Relaxed structures: P4/mmm CoPt(100) on C2/m Sc2Si2O7(110)

5 cells of CoPt(100) on 2 of Sc2Si2O7(110), with [011] along [001]; the film is strained by +2.4% and −2.2% in the plane and −0.1% along its normal. The learned potential PET-MAD placed the film on the substrate, for up to three pairs of terminations. DFT then relaxed up to 6 Å on each side of the interface, with the rest of the substrate held and the rest of the film rigid, and the same atoms of each slab alone.

The interface (25 Co, 56 O, 25 Pt, 16 Sc and 16 Si atoms), relaxed in r2SCAN+rVV10:
138
Lattice="4.681 0 0 -1.4331 10.609 0 0 0 46.08" pbc="T T F"
O 4.284 2.594 6.56
O 3.568 7.899 6.56
O 2.627 0.288 6.795
O 1.91 5.593 6.795
Sc 1.027 3.838 7.231
Sc 0.31 9.142 7.231
Si 3.384 1.568 7.441
Si 2.668 6.873 7.441
O 2.278 2.558 8.208
O 1.561 7.863 8.208
O 4.35 1.012 8.642
O 3.634 6.317 8.642
O 0.387 4.141 9.095
O -0.33 9.445 9.095
Si 0.214 0.021 9.787
Si -0.503 5.325 9.787
Sc 1.796 2.886 10.226
Sc 1.08 8.191 10.226
O 2.916 4.656 10.568
O 2.199 9.961 10.568
O 1.131 0.978 10.737
O 0.415 6.282 10.737
O 3.193 2.13 11.718
O 0.66 3.803 11.719
O 2.477 7.435 11.718
O -0.057 9.108 11.719
Sc 2.531 0.199 12.149
Sc 1.815 5.504 12.149
Si 4.122 3.158 12.582
Si 3.406 8.462 12.582
O 3.193 4.277 13.323
O 2.477 9.582 13.323
O 0.191 2.305 13.723
O -0.526 7.609 13.723
O 1.869 0.332 14.123
O 1.153 5.636 14.123
Si 0.941 1.451 14.864
Si 0.224 6.756 14.864
Sc 2.531 4.41 15.297
Sc 1.815 9.714 15.297
O 4.403 0.806 15.728
O 1.869 2.479 15.729
O 3.687 6.11 15.728
O 1.153 7.783 15.729
O 3.91 3.63 16.806
O 1.376 5.303 16.807
O 3.193 8.935 16.806
O 0.66 10.608 16.807
Sc 3.248 1.7 17.237
Sc 2.531 7.004 17.237
Si 0.158 4.657 17.67
Si -0.559 9.962 17.67
O -0.055 0.473 18.411
O -0.771 5.777 18.411
O 0.907 3.804 18.811
O 0.191 9.109 18.811
O 2.586 1.832 19.211
O 1.869 7.136 19.211
Si 1.657 2.951 19.952
Si 0.941 8.256 19.952
Sc 3.965 0.605 20.385
Sc 3.248 5.91 20.385
O 0.449 2.302 20.82
O 2.595 3.96 20.825
O -0.271 7.599 20.801
O 1.871 9.275 20.819
O -0.043 5.134 21.818
O -0.76 10.453 21.79
O 2.128 6.784 21.93
O 2.857 1.457 21.977
Sc 4.012 3.202 22.315
Sc 3.297 8.515 22.277
Si 1.576 0.812 22.748
Si 0.876 6.125 22.737
O 0.703 1.953 23.514
O -0.023 7.263 23.47
O 1.522 5.133 23.839
O 0.682 10.385 23.866
O 2.769 8.814 24.231
O 3.549 3.494 24.309
Si 2.475 4.528 24.983
Si 1.679 9.78 24.968
Sc -0.732 7.587 25.402
Sc 0.056 2.244 25.484
O 3.899 0.355 25.731
O 3.294 5.717 25.715
O 1.546 3.596 25.92
O 0.811 8.758 25.874
Co -0.537 5.76 27.628
Co 2.89 10.159 27.623
Co 2.478 3.52 27.723
Co 1.093 7.867 27.666
Co 1.065 1.527 28.051
Pt 3.41 7.916 28.727
Pt 0.131 3.685 28.845
Pt 1.823 5.744 28.835
Pt 3.394 1.519 28.884
Pt 0.444 9.962 28.891
Co -0.506 5.784 30.205
Co 1.098 7.855 30.232
Co 2.732 9.998 30.24
Co 2.549 3.632 30.285
Co 1.041 1.514 30.401
Pt 3.447 7.874 31.522
Pt 3.376 1.505 31.581
Pt 0.246 3.666 31.561
Pt 1.853 5.768 31.553
Pt 0.365 9.979 31.577
Co 1.025 1.515 32.895
Co 2.611 3.637 32.895
Co -0.484 5.759 32.895
Co 1.102 7.88 32.895
Co 2.687 10.002 32.895
Pt 3.366 1.515 34.23
Pt 0.27 3.637 34.23
Pt 1.856 5.759 34.23
Pt 3.442 7.88 34.23
Pt 0.347 10.002 34.23
Co 1.025 1.515 35.564
Co 2.611 3.637 35.564
Co -0.484 5.759 35.564
Co 1.102 7.88 35.564
Co 2.687 10.002 35.564
Pt 3.366 1.515 36.898
Pt 0.27 3.637 36.898
Pt 1.856 5.759 36.898
Pt 3.442 7.88 36.898
Pt 0.347 10.002 36.898
Co 1.025 1.515 38.233
Co 2.611 3.637 38.233
Co -0.484 5.759 38.233
Co 1.102 7.88 38.233
Co 2.687 10.002 38.233
Pt 3.366 1.515 39.567
Pt 0.27 3.637 39.567
Pt 1.856 5.759 39.567
Pt 3.442 7.88 39.567
Pt 0.347 10.002 39.567

The strained slab of P4/mmm CoPt(100) alone (25 Co and 25 Pt atoms), relaxed in r2SCAN+rVV10:
50
Lattice="4.681 0 0 -1.4331 10.609 0 0 0 25.6" pbc="T T F"
Co 1.059 1.474 7.031
Co 2.645 3.596 7.031
Co -0.45 5.718 7.031
Co 1.136 7.84 7.031
Co 2.722 9.961 7.031
Pt 3.409 1.48 8.069
Pt 0.314 3.601 8.069
Pt 1.9 5.723 8.069
Pt 3.485 7.845 8.069
Pt 0.39 9.967 8.069
Co 1.062 1.475 9.51
Co 2.647 3.596 9.51
Co -0.448 5.718 9.51
Co 1.138 7.84 9.51
Co 2.724 9.962 9.51
Pt 3.406 1.477 10.804
Pt 0.311 3.599 10.804
Pt 1.897 5.721 10.804
Pt 3.482 7.843 10.804
Pt 0.387 9.965 10.804
Co 1.063 1.477 12.133
Co 2.649 3.599 12.133
Co -0.446 5.721 12.133
Co 1.14 7.843 12.133
Co 2.726 9.964 12.133
Pt 3.404 1.477 13.467
Pt 0.309 3.599 13.467
Pt 1.894 5.721 13.467
Pt 3.48 7.843 13.467
Pt 0.385 9.964 13.467
Co 1.063 1.477 14.802
Co 2.649 3.599 14.802
Co -0.446 5.721 14.802
Co 1.14 7.843 14.802
Co 2.726 9.964 14.802
Pt 3.404 1.477 16.136
Pt 0.309 3.599 16.136
Pt 1.894 5.721 16.136
Pt 3.48 7.843 16.136
Pt 0.385 9.964 16.136
Co 1.063 1.477 17.47
Co 2.649 3.599 17.47
Co -0.446 5.721 17.47
Co 1.14 7.843 17.47
Co 2.726 9.964 17.47
Pt 3.404 1.477 18.805
Pt 0.309 3.599 18.805
Pt 1.894 5.721 18.805
Pt 3.48 7.843 18.805
Pt 0.385 9.964 18.805

The interface (25 Co, 56 O, 25 Pt, 16 Sc and 16 Si atoms), relaxed in r2SCAN+rVV10:
138
Lattice="4.681 0 0 -1.4331 10.609 0 0 0 48" pbc="T T F"
O 4.284 2.594 7.445
O 3.568 7.899 7.445
O 2.627 0.288 7.681
O 1.91 5.593 7.681
Sc 1.027 3.838 8.117
Sc 0.31 9.142 8.117
Si 3.384 1.568 8.326
Si 2.668 6.873 8.326
O 2.278 2.558 9.094
O 1.561 7.863 9.094
O 4.35 1.012 9.527
O 3.634 6.317 9.527
O 0.387 4.141 9.981
O -0.33 9.445 9.981
Si 0.214 0.021 10.672
Si -0.503 5.325 10.672
Sc 1.796 2.886 11.111
Sc 1.08 8.191 11.111
O 2.916 4.656 11.454
O 2.199 9.961 11.454
O 1.131 0.978 11.623
O 0.415 6.282 11.623
O 3.193 2.13 12.603
O 0.66 3.803 12.604
O 2.477 7.435 12.603
O -0.057 9.108 12.604
Sc 2.531 0.199 13.035
Sc 1.815 5.504 13.035
Si 4.122 3.158 13.468
Si 3.406 8.462 13.468
O 3.193 4.277 14.209
O 2.477 9.582 14.209
O 0.191 2.305 14.609
O -0.526 7.609 14.609
O 1.869 0.332 15.009
O 1.153 5.636 15.009
Si 0.941 1.451 15.75
Si 0.224 6.756 15.75
Sc 2.531 4.41 16.183
Sc 1.815 9.714 16.183
O 4.403 0.806 16.613
O 1.869 2.479 16.614
O 3.687 6.11 16.613
O 1.153 7.783 16.614
O 3.91 3.63 17.691
O 1.376 5.303 17.692
O 3.193 8.935 17.691
O 0.66 10.608 17.692
Sc 3.248 1.7 18.123
Sc 2.531 7.004 18.123
Si 0.158 4.657 18.556
Si -0.559 9.962 18.556
O -0.055 0.473 19.297
O -0.771 5.777 19.297
O 0.907 3.804 19.697
O 0.191 9.109 19.697
O 2.586 1.832 20.097
O 1.869 7.136 20.097
Si 1.657 2.951 20.838
Si 0.941 8.256 20.838
Sc 3.965 0.605 21.271
Sc 3.248 5.91 21.271
O 0.447 2.308 21.705
O 2.593 3.965 21.707
O -0.277 7.607 21.689
O 1.867 9.28 21.701
O -0.056 5.152 22.718
O -0.776 10.468 22.674
O 2.115 6.801 22.812
O 2.85 1.463 22.859
Sc 4.002 3.21 23.202
Sc 3.284 8.531 23.167
Si 1.56 0.834 23.629
Si 0.859 6.155 23.627
O 0.697 1.983 24.395
O -0.041 7.3 24.359
O 1.503 5.185 24.742
O 0.645 10.389 24.737
O 2.715 8.814 25.13
O 3.496 3.493 25.179
Si 2.455 4.547 25.868
Si 1.64 9.812 25.856
Sc -0.767 7.614 26.287
Sc 0.037 2.265 26.375
O 3.849 0.407 26.586
O 3.315 5.739 26.55
O 1.484 3.68 26.822
O 0.719 8.829 26.762
Pt 2.829 3.346 28.582
Pt -0.356 5.558 28.565
Pt 1.37 7.715 28.558
Pt 2.988 9.849 28.593
Pt 1.33 1.263 28.652
Co 0.465 3.408 29.9
Co 2.036 5.551 29.852
Co -0.979 7.691 29.855
Co 3.656 1.319 29.968
Co 0.65 9.782 29.965
Pt 2.871 3.441 31.226
Pt -0.227 5.557 31.199
Pt 1.393 7.643 31.214
Pt 2.982 9.767 31.231
Pt 1.285 1.315 31.278
Co 3.629 1.296 32.594
Co 0.532 3.44 32.59
Co 2.117 5.54 32.596
Co -0.965 7.66 32.596
Co 0.629 9.783 32.601
Pt 1.288 1.301 33.886
Pt 2.874 3.423 33.886
Pt -0.221 5.545 33.886
Pt 1.365 7.667 33.886
Pt 2.951 9.789 33.886
Co 3.629 1.301 35.22
Co 0.534 3.423 35.22
Co 2.12 5.545 35.22
Co -0.976 7.667 35.22
Co 0.61 9.789 35.22
Pt 1.288 1.301 36.555
Pt 2.874 3.423 36.555
Pt -0.221 5.545 36.555
Pt 1.365 7.667 36.555
Pt 2.951 9.789 36.555
Co 3.629 1.301 37.889
Co 0.534 3.423 37.889
Co 2.12 5.545 37.889
Co -0.976 7.667 37.889
Co 0.61 9.789 37.889
Pt 1.288 1.301 39.224
Pt 2.874 3.423 39.224
Pt -0.221 5.545 39.224
Pt 1.365 7.667 39.224
Pt 2.951 9.789 39.224
Co 3.629 1.301 40.558
Co 0.534 3.423 40.558
Co 2.12 5.545 40.558
Co -0.976 7.667 40.558
Co 0.61 9.789 40.558

The strained slab of P4/mmm CoPt(100) alone (25 Co and 25 Pt atoms), relaxed in r2SCAN+rVV10:
50
Lattice="4.681 0 0 -1.4331 10.609 0 0 0 25.6" pbc="T T F"
Pt 1.273 1.311 6.853
Pt 2.859 3.433 6.853
Pt -0.236 5.555 6.853
Pt 1.349 7.677 6.853
Pt 2.935 9.799 6.853
Co 3.614 1.312 8.131
Co 0.518 3.434 8.131
Co 2.104 5.556 8.131
Co -0.991 7.677 8.131
Co 0.595 9.799 8.131
Pt 1.272 1.311 9.485
Pt 2.858 3.433 9.485
Pt -0.237 5.555 9.485
Pt 1.349 7.677 9.485
Pt 2.935 9.799 9.485
Co 3.612 1.31 10.837
Co 0.517 3.432 10.837
Co 2.103 5.554 10.837
Co -0.992 7.676 10.837
Co 0.594 9.797 10.837
Pt 1.272 1.31 12.133
Pt 2.858 3.432 12.133
Pt -0.238 5.554 12.133
Pt 1.348 7.676 12.133
Pt 2.934 9.797 12.133
Co 3.612 1.31 13.467
Co 0.517 3.432 13.467
Co 2.103 5.554 13.467
Co -0.992 7.676 13.467
Co 0.594 9.797 13.467
Pt 1.272 1.31 14.802
Pt 2.858 3.432 14.802
Pt -0.238 5.554 14.802
Pt 1.348 7.676 14.802
Pt 2.934 9.797 14.802
Co 3.612 1.31 16.136
Co 0.517 3.432 16.136
Co 2.103 5.554 16.136
Co -0.992 7.676 16.136
Co 0.594 9.797 16.136
Pt 1.272 1.31 17.47
Pt 2.858 3.432 17.47
Pt -0.238 5.554 17.47
Pt 1.348 7.676 17.47
Pt 2.934 9.797 17.47
Co 3.612 1.31 18.805
Co 0.517 3.432 18.805
Co 2.103 5.554 18.805
Co -0.992 7.676 18.805
Co 0.594 9.797 18.805
